Relaxed structures from a DFT study of one Ne atom in porous organosilicate glass (SiCOH) with two methyl groups to three Si (modelled as Si27C18O45H54)

They can include metastable forms, forms that only their symmetry keeps from distorting, and reference structures, such as a clean host or a free molecule. Many lattices were held, and may come from another functional. Learned potentials proposed many of the starting structures, and made any amorphous part.

A cell of the film with one added Ne (18 C, 54 H, 1 Ne, 45 O and 27 Si atoms), relaxed in r2SCAN+rVV10:
145
Lattice="13.2797 -0.2623 0.3669 -0.2554 13.3476 0.0317 0.3638 0.0324 12.6453" pbc="T T T"
Si 6.667 3.289 0.292
O 10.149 1.57 0.417
O 3.383 0.478 0.524
O 8.259 3.393 0.538
O 4.203 6.517 0.602
O 5.025 9.002 0.637
Si 3.715 8.052 0.704
O 6.711 10.992 0.706
Si 12.001 4.667 0.978
Si 12.091 12.34 1.028
Si 7.441 12.372 1.081
O 11.666 8.342 1.159
Si 9.544 2.772 1.299
H 1.355 2.51 1.398
O 10.662 3.905 1.495
O 6.59 0.094 1.552
O 5.965 2.644 1.6
H 12.526 1.315 1.715
H 0.641 5.977 1.713
O 12.021 10.896 1.749
H 2.897 3.277 1.781
Si 3.05 0.865 2.065
C 2.2 2.49 2.091
O 2.929 8.235 2.091
O 0.557 9.344 2.05
C 12.37 0.357 2.221
Si 12.264 9.385 2.237
O 8.522 12.108 2.252
C 13.004 5.217 2.417
Si 5.973 1.279 2.466
H 11.406 0.41 2.737
O 9.119 2.206 2.746
H 0.013 4.634 2.68
O 1.939 13.035 2.811
O 4.464 0.933 2.891
H 13.162 0.209 2.958
H 12.435 5.926 3.028
Si 1.864 9.082 2.977
H 1.834 2.735 3.094
O 2.549 10.511 3.351
O 11.503 9.148 3.645
O 6.843 1.457 3.817
Si 8.577 11.992 3.88
Si 2.06 11.92 3.994
Si 8.445 1.63 4.103
H 1.024 7.157 4.25
H 6.913 10.208 4.163
H 6.151 11.798 4.161
O 9.871 11.121 4.276
O 9.053 0.155 4.43
C 1.434 8.14 4.498
C 7.022 11.238 4.517
O 0.557 11.71 4.572
H 11.688 0.002 4.86
H 8.857 8.192 4.869
Si 10.677 9.836 4.862
H 4.247 12.454 4.984
H 2.318 7.991 5.126
H 0.685 8.685 5.083
H 8.308 3.752 5.301
C 3.212 12.438 5.332
C 8.733 2.766 5.51
C 9.552 8.594 5.613
H 6.991 11.232 5.611
H 3.229 0.096 5.66
H 9.804 2.889 5.694
C 12.113 -0.082 5.861
H 12.797 0.761 6.015
H 10.127 7.756 6.021
O 11.707 10.393 5.994
Si 12.728 11.657 6.107
H 3.137 11.747 6.178
H 8.272 2.38 6.423
H 8.968 9.029 6.43
H 11.296 0.014 6.581
O 0.184 11.852 7.195
H 1.858 1.319 7.382
H 10.248 1.9 7.928
H 11.729 2.863 7.869
H 3.037 3.863 8.027
H 2.955 0.15 8.144
C 1.999 0.669 8.254
H 6.234 0.803 8.278
C 10.985 2.426 8.542
H 4.482 4.759 8.499
Si 0.34 12.839 8.478
H 7.051 2.341 8.608
H 0.353 4.703 8.628
C 3.462 4.504 8.805
H 2.88 5.43 8.833
H 1.189 8.98 8.906
O 12.475 0.042 8.968
C 6.795 1.364 9.031
H 2.068 1.299 9.146
H 10.465 3.24 9.057
H 7.731 0.833 9.238
H 2.407 7.716 9.154
H 2.877 9.422 9.167
C 2.093 8.717 9.465
Si 11.731 1.252 9.746
O 0.562 11.908 9.791
H 6.285 5.939 9.906
C 13.327 4.681 10.019
H 12.26 4.926 10.007
H 0.583 5.845 9.968
H 11.446 7.636 10.144
H 5.024 7.163 10.155
H 5.355 9.773 10.231
O 4.417 2.325 10.32
H 6.395 11.209 10.335
Si 3.459 3.629 10.432
O 10.521 0.617 10.634
Si 5.834 1.572 10.582
C 5.819 6.596 10.649
H 7.072 9.604 10.639
O 12.818 1.964 10.728
O 1.957 3.15 10.823
Si 0.377 3.545 10.813
Ne 9.317 5.291 10.847
C 6.186 10.23 10.779
H 11.563 9.246 10.876
H 6.583 7.302 10.985
C 11.292 8.202 11.068
O 2.776 12.456 11.081
O 5.47 0.114 11.208
Si 1.281 11.85 11.234
H 10.225 8.174 11.312
Si 1.787 8.807 11.28
O 6.739 2.418 11.632
O 4.026 4.581 11.62
O 0.608 7.783 11.727
O 1.324 10.306 11.704
Si 5.193 5.615 12.079
O 3.147 8.423 12.068
Si 3.995 12.815 12.085
Si 10.327 0.252 12.193
O 0.497 12.699 12.355
O 8.579 13.003 12.435
Si 12.29 7.517 12.45
Si 5.783 10.434 12.564
O 13.22 3.672 12.693
O 6.441 4.8 12.722
O 11.884 5.967 12.721
O 11.162 12.508 12.686
O 4.524 11.45 12.768

A cell of the film with one added Ne (18 C, 54 H, 1 Ne, 45 O and 27 Si atoms), relaxed in r2SCAN+rVV10:
145
Lattice="13.2797 -0.2623 0.3669 -0.2554 13.3476 0.0317 0.3638 0.0324 12.6453" pbc="T T T"
Si 6.668 3.291 0.296
O 10.146 1.564 0.42
O 3.373 0.479 0.531
O 8.26 3.393 0.544
O 4.208 6.515 0.613
O 5.023 9.002 0.645
Si 3.715 8.048 0.713
O 6.704 10.997 0.709
Si 12.001 4.663 0.98
Si 12.086 12.332 1.028
Si 7.441 12.374 1.079
O 11.657 8.336 1.158
Ne 8.308 8.495 1.227
Si 9.545 2.768 1.303
H 1.356 2.519 1.417
O 10.665 3.898 1.499
O 6.599 0.102 1.554
O 5.961 2.647 1.602
H 12.526 1.306 1.717
H 0.637 5.983 1.715
O 12.016 10.887 1.748
H 2.904 3.279 1.79
Si 3.049 0.867 2.073
C 2.206 2.495 2.105
O 2.927 8.232 2.099
O 0.549 9.329 2.052
C 12.367 0.348 2.222
Si 12.257 9.376 2.237
O 8.527 12.105 2.245
C 13.002 5.219 2.418
Si 5.974 1.283 2.468
H 11.402 0.403 2.737
O 9.122 2.201 2.75
H 0.016 4.636 2.682
O 1.934 13.041 2.821
O 4.467 0.927 2.893
H 13.157 0.198 2.96
H 12.43 5.925 3.03
Si 1.857 9.078 2.979
H 1.848 2.743 3.109
O 2.537 10.512 3.345
O 11.494 9.14 3.644
O 6.841 1.464 3.82
Si 8.573 11.984 3.872
Si 2.053 11.919 3.997
Si 8.445 1.625 4.106
H 6.914 10.194 4.128
H 6.145 11.78 4.133
H 1.016 7.161 4.263
O 9.866 11.115 4.276
O 9.042 0.145 4.43
C 1.432 8.144 4.506
C 7.015 11.222 4.493
O 0.55 11.711 4.575
H 11.676 -0.004 4.869
H 8.848 8.19 4.866
Si 10.671 9.83 4.861
H 4.244 12.433 4.985
H 2.319 7.992 5.129
H 0.689 8.693 5.094
H 8.319 3.743 5.314
C 3.21 12.425 5.335
C 8.742 2.754 5.516
C 9.542 8.589 5.612
H 6.974 11.205 5.586
H 3.236 0.083 5.666
H 9.814 2.872 5.698
C 12.099 -0.091 5.87
H 12.78 0.754 6.03
H 10.114 7.75 6.02
O 11.702 10.384 5.993
Si 12.72 11.651 6.11
H 3.131 11.732 6.18
H 8.282 2.365 6.43
H 8.959 9.026 6.427
H 11.281 -0.002 6.589
O 0.177 11.843 7.197
H 1.863 1.306 7.383
H 10.259 1.897 7.928
H 11.744 2.854 7.867
H 3.031 3.866 8.036
H 2.958 0.135 8.144
C 2.003 0.656 8.254
H 6.243 0.779 8.293
C 10.998 2.422 8.541
H 4.48 4.759 8.504
Si 0.342 12.83 8.48
H 7.063 2.319 8.611
H 0.37 4.697 8.634
C 3.462 4.505 8.814
H 2.881 5.431 8.847
H 1.194 8.981 8.912
O 12.48 0.036 8.975
C 6.803 1.346 9.043
H 2.074 1.286 9.146
H 10.48 3.241 9.052
H 2.403 7.707 9.16
H 2.886 9.409 9.175
H 7.737 0.815 9.258
C 2.096 8.711 9.472
Si 11.738 1.249 9.748
O 0.565 11.897 9.791
H 6.264 5.953 9.902
C 13.341 4.677 10.023
H 12.274 4.923 10.007
H 0.597 5.84 9.975
H 11.453 7.638 10.14
H 5.002 7.171 10.172
H 5.344 9.781 10.235
O 4.423 2.324 10.319
H 6.387 11.214 10.345
Si 3.463 3.626 10.438
O 10.524 0.617 10.634
Si 5.837 1.568 10.588
H 7.06 9.606 10.643
O 12.823 1.96 10.732
C 5.803 6.603 10.654
O 1.964 3.142 10.831
Si 0.384 3.54 10.818
C 6.176 10.234 10.785
H 11.559 9.245 10.88
H 6.568 7.31 10.989
C 11.292 8.198 11.066
O 2.774 12.457 11.085
O 5.468 0.114 11.222
Si 1.281 11.844 11.236
H 10.225 8.164 11.306
Si 1.788 8.802 11.286
O 6.74 2.419 11.637
O 4.03 4.574 11.629
O 0.606 7.781 11.73
O 1.329 10.302 11.71
Si 5.193 5.615 12.086
O 3.146 8.414 12.077
Si 3.989 12.816 12.094
Si 10.326 0.249 12.192
Si 12.287 7.511 12.45
O 0.493 12.692 12.355
O 8.576 13 12.428
Si 5.775 10.436 12.571
O 13.224 3.669 12.698
O 6.446 4.803 12.723
O 11.883 5.961 12.72
O 11.159 12.502 12.686
O 4.516 11.451 12.778

A cell of the film with one added Ne (18 C, 54 H, 1 Ne, 45 O and 27 Si atoms), relaxed in r2SCAN+rVV10:
145
Lattice="13.2797 -0.2623 0.3669 -0.2554 13.3476 0.0317 0.3638 0.0324 12.6453" pbc="T T T"
Si 6.659 3.285 0.292
O 10.134 1.559 0.419
O 3.379 0.462 0.533
O 8.251 3.392 0.534
O 4.191 6.505 0.607
O 5.026 8.987 0.636
Si 3.712 8.043 0.706
O 6.706 10.983 0.729
Si 11.995 4.661 0.975
Si 12.083 12.334 1.029
Si 7.434 12.367 1.09
O 11.671 8.333 1.178
Si 9.535 2.768 1.297
H 1.355 2.502 1.394
O 10.656 3.898 1.49
O 6.584 0.093 1.553
O 5.96 2.642 1.603
H 12.521 1.311 1.704
H 0.639 5.962 1.714
H 2.897 3.268 1.781
O 12.016 10.891 1.753
Si 3.047 0.858 2.072
C 2.197 2.483 2.091
O 2.927 8.232 2.092
O 0.559 9.35 2.065
C 12.365 0.356 2.215
Si 12.264 9.384 2.25
O 8.517 12.116 2.262
C 12.999 5.204 2.416
Si 5.969 1.278 2.469
H 11.403 0.413 2.735
O 9.111 2.209 2.746
H 0.006 4.618 2.677
O 1.935 13.032 2.823
O 4.461 0.93 2.897
H 13.16 0.211 2.951
H 12.432 5.913 3.028
Si 1.869 9.081 2.984
H 1.829 2.732 3.091
O 2.563 10.507 3.353
O 11.503 9.153 3.659
O 6.84 1.455 3.819
Si 8.576 12.001 3.89
Si 2.064 11.912 4.001
Si 8.441 1.635 4.107
H 6.912 10.218 4.183
H 6.15 11.808 4.174
H 1.032 7.156 4.256
O 9.869 11.128 4.28
O 9.055 0.164 4.44
C 1.444 8.139 4.505
C 7.021 11.25 4.532
O 0.563 11.683 4.578
H 11.733 0.013 4.843
H 8.846 8.206 4.883
Si 10.673 9.845 4.871
H 4.246 12.453 4.999
H 2.329 7.987 5.13
H 0.698 8.683 5.094
H 8.297 3.76 5.301
C 3.21 12.435 5.342
C 8.725 2.775 5.511
C 9.544 8.606 5.625
H 6.991 11.249 5.626
H 3.223 0.092 5.669
H 9.796 2.901 5.696
C 12.157 -0.066 5.845
H 12.868 0.759 5.98
H 10.117 7.767 6.033
O 11.697 10.407 6.005
Si 12.736 11.656 6.109
H 3.134 11.744 6.189
H 8.265 2.388 6.425
H 8.964 9.046 6.442
H 11.347 0.067 6.564
O 0.188 11.847 7.198
H 1.85 1.317 7.396
H 10.234 1.863 7.925
H 11.714 2.827 7.851
H 3.026 3.851 8.028
Ne 9.269 12.289 7.953
H 2.949 0.148 8.155
C 1.992 0.665 8.266
H 6.242 0.776 8.287
C 10.972 2.398 8.53
H 4.473 4.746 8.499
Si 0.337 12.83 8.485
H 7.051 2.321 8.61
H 0.354 4.692 8.623
C 3.454 4.492 8.807
H 2.873 5.418 8.836
H 1.182 8.981 8.911
O 12.468 0.025 8.976
C 6.796 1.346 9.039
H 10.451 3.218 9.035
H 2.06 1.292 9.16
H 2.396 7.711 9.156
H 2.873 9.415 9.173
H 7.732 0.821 9.256
C 2.086 8.713 9.47
Si 11.72 1.237 9.745
O 0.561 11.895 9.794
H 6.249 5.943 9.898
C 13.327 4.672 10.012
H 12.26 4.919 9.998
H 0.584 5.835 9.963
H 4.986 7.159 10.164
H 11.451 7.66 10.156
H 5.381 9.781 10.229
O 4.412 2.313 10.319
Si 3.451 3.615 10.432
H 6.423 11.212 10.357
O 10.51 0.605 10.636
Si 5.828 1.56 10.585
C 5.788 6.593 10.648
O 12.803 1.959 10.724
H 7.092 9.602 10.655
O 1.948 3.134 10.82
Si 0.369 3.536 10.808
C 6.206 10.23 10.79
H 11.572 9.263 10.903
H 6.551 7.302 10.982
C 11.297 8.218 11.085
O 2.772 12.447 11.087
O 5.465 0.103 11.214
Si 1.277 11.841 11.239
H 10.23 8.192 11.327
Si 1.784 8.801 11.285
O 6.73 2.409 11.636
O 4.013 4.566 11.624
O 0.607 7.776 11.736
O 1.32 10.299 11.713
Si 5.177 5.605 12.08
O 3.146 8.416 12.07
Si 3.992 12.802 12.092
Si 10.316 0.242 12.196
O 0.489 12.693 12.355
O 8.569 12.987 12.437
Si 12.29 7.516 12.462
Si 5.786 10.423 12.573
O 13.213 3.668 12.688
O 6.43 4.794 12.718
O 11.88 5.965 12.723
O 11.153 12.499 12.689
O 4.522 11.436 12.77

A cell of the film with one added Ne (18 C, 54 H, 1 Ne, 45 O and 27 Si atoms), relaxed in r2SCAN+rVV10:
145
Lattice="13.2797 -0.2623 0.3669 -0.2554 13.3476 0.0317 0.3638 0.0324 12.6453" pbc="T T T"
Si 6.665 3.291 0.291
O 10.137 1.562 0.426
O 3.379 0.467 0.531
O 8.256 3.397 0.536
O 4.191 6.509 0.601
O 5.034 8.99 0.632
Si 3.717 8.049 0.702
O 6.71 10.988 0.716
Si 12.004 4.666 0.972
Si 12.091 12.339 1.024
Si 7.439 12.371 1.082
O 11.677 8.336 1.166
Si 9.54 2.775 1.3
H 1.36 2.512 1.4
O 6.59 0.098 1.545
O 10.664 3.903 1.486
O 5.963 2.647 1.601
H 12.525 1.314 1.711
H 0.643 5.973 1.712
O 12.021 10.894 1.744
H 2.906 3.274 1.778
Si 3.05 0.863 2.071
C 2.206 2.491 2.092
O 2.933 8.241 2.089
O 0.563 9.353 2.057
C 12.37 0.356 2.217
Si 12.269 9.386 2.24
O 8.52 12.115 2.255
C 13.004 5.214 2.413
Si 5.973 1.28 2.463
H 11.407 0.408 2.735
H 0.011 4.629 2.677
O 9.117 2.225 2.753
O 1.935 13.039 2.822
O 4.466 0.93 2.893
H 13.163 0.208 2.953
H 12.435 5.923 3.024
Si 1.872 9.087 2.979
H 1.844 2.741 3.095
O 2.559 10.515 3.354
O 11.505 9.153 3.647
O 6.843 1.453 3.814
Si 8.58 12.001 3.882
Si 2.059 11.92 4
Si 8.443 1.637 4.106
H 1.032 7.161 4.25
H 6.911 10.223 4.175
H 6.153 11.815 4.178
O 9.873 11.127 4.275
O 9.061 0.166 4.429
C 1.445 8.144 4.499
C 7.025 11.253 4.528
O 0.554 11.698 4.571
H 11.699 0.007 4.859
H 8.85 8.202 4.863
Si 10.675 9.841 4.861
H 4.232 12.495 5.01
H 2.33 7.991 5.125
H 0.698 8.688 5.088
H 8.275 3.751 5.314
C 3.195 12.445 5.348
C 8.712 2.769 5.519
C 9.546 8.598 5.608
H 7 11.246 5.623
H 3.18 0.091 5.687
H 9.78 2.905 5.713
C 12.122 -0.08 5.86
H 12.811 0.759 6.015
H 10.12 7.758 6.012
O 11.701 10.396 5.998
Si 12.728 11.655 6.107
H 3.131 11.743 6.186
Ne 4.927 2.2 6.358
H 8.248 2.371 6.427
H 8.965 9.033 6.427
H 11.305 0.02 6.579
O 0.187 11.851 7.193
H 1.857 1.324 7.385
H 10.248 1.89 7.925
H 11.735 2.843 7.855
H 3.015 3.856 8.027
H 2.955 0.156 8.146
C 1.997 0.672 8.255
H 6.273 0.727 8.31
C 10.989 2.417 8.533
H 4.478 4.731 8.481
Si 0.342 12.838 8.477
H 7.045 2.299 8.588
H 0.37 4.697 8.625
C 3.459 4.491 8.8
H 2.891 5.425 8.836
H 1.191 8.987 8.905
O 12.474 0.034 8.974
C 6.813 1.331 9.045
H 10.475 3.24 9.04
H 2.064 1.3 9.149
H 2.405 7.717 9.151
H 2.882 9.421 9.166
H 7.762 0.833 9.277
C 2.095 8.719 9.463
Si 11.731 1.249 9.745
O 0.569 11.904 9.787
H 6.25 5.957 9.89
C 13.344 4.678 10.014
H 12.278 4.927 10.002
H 0.603 5.839 9.965
H 11.468 7.661 10.143
H 4.985 7.169 10.169
H 5.368 9.783 10.227
O 4.423 2.312 10.308
H 6.412 11.214 10.345
Si 3.463 3.615 10.426
O 10.518 0.621 10.636
Si 5.839 1.561 10.585
C 5.791 6.603 10.646
H 7.081 9.604 10.643
O 12.816 1.964 10.726
O 1.962 3.135 10.821
Si 0.384 3.54 10.81
C 6.197 10.233 10.782
H 11.582 9.263 10.893
H 6.553 7.313 10.979
C 11.309 8.217 11.072
O 2.78 12.452 11.083
O 5.473 0.107 11.221
Si 1.283 11.848 11.233
H 10.241 8.188 11.31
Si 1.792 8.808 11.279
O 6.735 2.417 11.634
O 4.027 4.565 11.617
O 0.617 7.78 11.729
O 1.323 10.305 11.705
Si 5.185 5.61 12.077
O 3.153 8.427 12.066
Si 3.996 12.807 12.092
Si 10.323 0.25 12.194
O 0.497 12.699 12.351
O 8.577 12.992 12.43
Si 12.3 7.517 12.453
Si 5.787 10.428 12.567
O 13.226 3.672 12.689
O 6.438 4.801 12.718
O 11.889 5.967 12.715
O 11.162 12.508 12.683
O 4.523 11.439 12.772

A cell of the film with one added Ne (18 C, 54 H, 1 Ne, 45 O and 27 Si atoms), relaxed in r2SCAN+rVV10:
145
Lattice="13.2797 -0.2623 0.3669 -0.2554 13.3476 0.0317 0.3638 0.0324 12.6453" pbc="T T T"
Si 6.665 3.291 0.288
O 10.145 1.572 0.404
O 3.382 0.463 0.531
O 8.257 3.399 0.532
O 4.196 6.513 0.6
O 5.042 8.992 0.635
Si 3.724 8.053 0.7
O 6.715 10.992 0.714
Si 12.004 4.667 0.97
Si 12.091 12.343 1.025
O 11.671 8.347 1.147
Si 7.445 12.373 1.081
Si 9.544 2.775 1.288
H 1.372 2.516 1.389
O 10.663 3.906 1.483
O 6.597 0.099 1.551
O 5.966 2.647 1.598
H 12.53 1.319 1.706
H 0.645 5.969 1.712
O 12.022 10.9 1.749
H 2.917 3.276 1.773
O 0.558 9.347 2.047
Si 3.056 0.865 2.07
C 2.215 2.495 2.085
O 2.935 8.244 2.085
C 12.372 0.363 2.215
Si 12.265 9.387 2.23
O 8.53 12.113 2.249
C 13.005 5.212 2.412
Si 5.979 1.283 2.465
H 11.408 0.419 2.731
O 9.124 2.207 2.735
H 0.009 4.626 2.675
O 1.937 13.046 2.825
O 4.471 0.93 2.893
H 13.163 0.216 2.953
H 12.437 5.922 3.023
Si 1.867 9.086 2.971
H 1.848 2.747 3.085
O 2.549 10.516 3.346
O 11.501 9.146 3.635
O 6.85 1.463 3.814
Si 8.582 11.996 3.877
Si 2.059 11.921 3.999
Si 8.453 1.634 4.097
H 1.063 7.142 4.236
H 6.908 10.219 4.154
H 6.155 11.813 4.157
O 9.871 11.12 4.277
O 9.06 0.159 4.426
C 1.438 8.139 4.489
C 7.023 11.248 4.512
O 0.556 11.705 4.574
H 11.691 -0.005 4.86
H 8.848 8.198 4.854
Si 10.676 9.831 4.855
H 4.247 12.446 4.991
H 2.313 8.019 5.135
H 0.661 8.661 5.057
H 8.33 3.761 5.289
C 3.212 12.431 5.339
C 8.749 2.773 5.5
C 9.55 8.584 5.599
H 6.991 11.238 5.606
H 3.232 0.088 5.671
H 9.822 2.889 5.682
C 12.108 -0.092 5.863
H 12.789 0.751 6.027
H 10.125 7.738 5.987
O 11.707 10.382 5.989
Si 12.725 11.647 6.107
H 3.137 11.737 6.182
H 8.287 2.392 6.415
H 8.976 9.008 6.428
H 11.286 -0.002 6.577
O 0.181 11.841 7.195
H 1.866 1.308 7.38
H 10.257 1.887 7.914
H 11.724 2.873 7.875
H 3.035 3.854 8.025
H 2.959 0.135 8.143
C 2.004 0.657 8.251
H 6.242 0.779 8.286
Ne 10.061 5.93 8.396
C 10.982 2.418 8.538
H 4.48 4.753 8.496
Si 0.343 12.831 8.476
H 7.061 2.318 8.607
H 0.353 4.688 8.618
C 3.461 4.496 8.803
H 2.877 5.42 8.832
H 1.189 8.981 8.908
O 12.48 0.038 8.965
C 6.801 1.345 9.036
H 2.074 1.286 9.144
H 10.447 3.22 9.057
H 2.408 7.715 9.154
H 2.88 9.42 9.165
H 7.735 0.814 9.252
C 2.095 8.717 9.465
Si 11.732 1.245 9.74
O 0.564 11.901 9.79
H 6.251 5.947 9.888
C 13.332 4.673 10.008
H 12.265 4.921 9.999
H 0.592 5.836 9.952
H 11.555 7.668 10.112
H 4.984 7.16 10.158
H 5.377 9.783 10.225
O 4.419 2.317 10.316
H 6.42 11.214 10.346
Si 3.459 3.619 10.429
O 10.521 0.607 10.626
Si 5.835 1.564 10.583
C 5.79 6.597 10.64
H 7.09 9.605 10.643
O 12.813 1.96 10.725
O 1.957 3.137 10.816
Si 0.378 3.539 10.806
C 6.205 10.232 10.782
H 11.595 9.262 10.884
H 6.551 7.31 10.97
C 11.344 8.207 11.041
O 2.778 12.449 11.082
O 5.471 0.107 11.214
H 10.269 8.145 11.236
Si 1.281 11.846 11.233
Si 1.798 8.808 11.282
O 6.738 2.414 11.633
O 4.019 4.569 11.621
O 0.632 7.774 11.741
O 1.321 10.303 11.706
Si 5.183 5.611 12.075
O 3.165 8.436 12.062
Si 3.997 12.805 12.089
Si 10.326 0.25 12.187
Si 12.309 7.517 12.444
O 0.497 12.699 12.351
O 8.578 12.999 12.429
Si 5.793 10.428 12.566
O 13.224 3.672 12.686
O 6.436 4.799 12.713
O 11.892 5.97 12.714
O 11.162 12.509 12.685
O 4.527 11.438 12.767

A cell of the film with one added Ne (18 C, 54 H, 1 Ne, 45 O and 27 Si atoms), relaxed in r2SCAN+rVV10:
145
Lattice="13.2797 -0.2623 0.3669 -0.2554 13.3476 0.0317 0.3638 0.0324 12.6453" pbc="T T T"
Si 6.662 3.29 0.292
O 10.139 1.567 0.417
O 3.38 0.479 0.528
O 8.254 3.398 0.534
O 4.197 6.514 0.61
Si 3.71 8.049 0.714
O 5.021 9 0.651
O 6.707 10.991 0.717
Si 11.998 4.665 0.978
Si 12.086 12.339 1.027
Si 7.437 12.373 1.084
O 11.665 8.343 1.156
Si 9.538 2.775 1.296
H 1.354 2.51 1.403
O 10.659 3.904 1.492
O 6.589 0.098 1.553
O 5.962 2.647 1.602
H 12.523 1.315 1.713
H 0.638 5.972 1.718
O 12.02 10.896 1.749
H 2.895 3.276 1.79
Si 3.048 0.864 2.069
C 2.197 2.489 2.098
O 2.922 8.23 2.1
O 0.553 9.341 2.055
C 12.367 0.357 2.219
Si 12.26 9.384 2.236
O 8.521 12.115 2.254
C 13 5.213 2.419
Si 5.971 1.282 2.468
H 11.403 0.41 2.737
O 9.112 2.212 2.744
H 0.007 4.627 2.681
O 1.937 13.034 2.813
O 4.463 0.933 2.894
H 13.159 0.209 2.956
H 12.43 5.92 3.031
Si 1.858 9.08 2.984
H 1.83 2.733 3.1
O 2.546 10.509 3.353
O 11.494 9.148 3.642
O 6.841 1.461 3.819
Si 8.577 12 3.881
Si 2.056 11.918 3.996
Si 8.443 1.637 4.104
H 6.912 10.217 4.165
H 6.151 11.808 4.164
H 0.996 7.17 4.261
O 9.871 11.128 4.276
O 9.053 0.164 4.432
C 1.428 8.144 4.508
C 7.022 11.247 4.519
O 0.553 11.709 4.573
H 11.688 0.002 4.864
H 8.84 8.205 4.865
Si 10.671 9.839 4.859
H 4.242 12.45 4.988
H 2.315 7.976 5.126
H 0.696 8.701 5.103
H 8.305 3.763 5.297
C 3.207 12.436 5.335
C 8.732 2.778 5.508
C 9.54 8.6 5.608
H 6.991 11.241 5.613
H 3.226 0.095 5.661
H 9.803 2.904 5.691
C 12.109 -0.084 5.866
H 12.794 0.758 6.024
H 10.112 7.759 6.01
O 11.702 10.39 5.992
Si 12.724 11.654 6.108
H 3.131 11.746 6.182
H 8.272 2.394 6.423
H 8.961 9.035 6.429
H 11.291 0.01 6.584
O 0.18 11.845 7.196
H 1.852 1.315 7.384
Ne 11.11 5.685 7.504
H 10.247 1.888 7.924
H 11.732 2.846 7.861
H 3.028 3.857 8.031
H 2.952 0.147 8.144
C 1.995 0.664 8.254
H 6.232 0.794 8.283
C 10.986 2.414 8.535
H 4.476 4.751 8.499
Si 0.339 12.832 8.479
H 7.051 2.332 8.61
H 0.356 4.697 8.628
C 3.457 4.498 8.808
H 2.877 5.424 8.836
H 1.196 8.983 8.91
O 12.473 0.032 8.975
C 6.793 1.356 9.035
H 10.469 3.233 9.045
H 2.064 1.293 9.147
H 7.728 0.824 9.245
H 2.41 7.716 9.159
H 2.885 9.42 9.175
C 2.098 8.718 9.471
Si 11.728 1.245 9.746
O 0.565 11.899 9.79
H 6.25 5.95 9.9
C 13.332 4.678 10.018
H 12.265 4.926 10.008
H 0.591 5.839 9.968
H 11.454 7.63 10.139
H 4.995 7.174 10.172
H 5.351 9.775 10.24
O 4.415 2.321 10.323
Si 3.455 3.624 10.435
H 6.392 11.208 10.352
O 10.516 0.614 10.634
Si 5.831 1.567 10.585
H 7.067 9.602 10.65
O 12.812 1.962 10.728
C 5.794 6.602 10.653
O 1.954 3.14 10.825
Si 0.375 3.54 10.813
C 6.182 10.228 10.791
H 11.577 9.243 10.865
H 6.562 7.306 10.986
C 11.3 8.201 11.061
O 2.775 12.453 11.086
O 5.468 0.109 11.213
Si 1.279 11.847 11.236
H 10.233 8.179 11.303
Si 1.788 8.807 11.285
O 6.735 2.415 11.636
O 4.017 4.576 11.625
O 0.61 7.781 11.729
O 1.321 10.305 11.71
Si 5.181 5.614 12.083
O 3.145 8.423 12.078
Si 3.992 12.813 12.091
Si 10.32 0.25 12.193
Si 12.292 7.516 12.448
O 0.491 12.699 12.352
O 8.572 12.998 12.433
Si 5.779 10.431 12.577
O 13.218 3.67 12.693
O 6.433 4.799 12.719
O 11.884 5.966 12.721
O 11.156 12.507 12.688
O 4.52 11.449 12.778
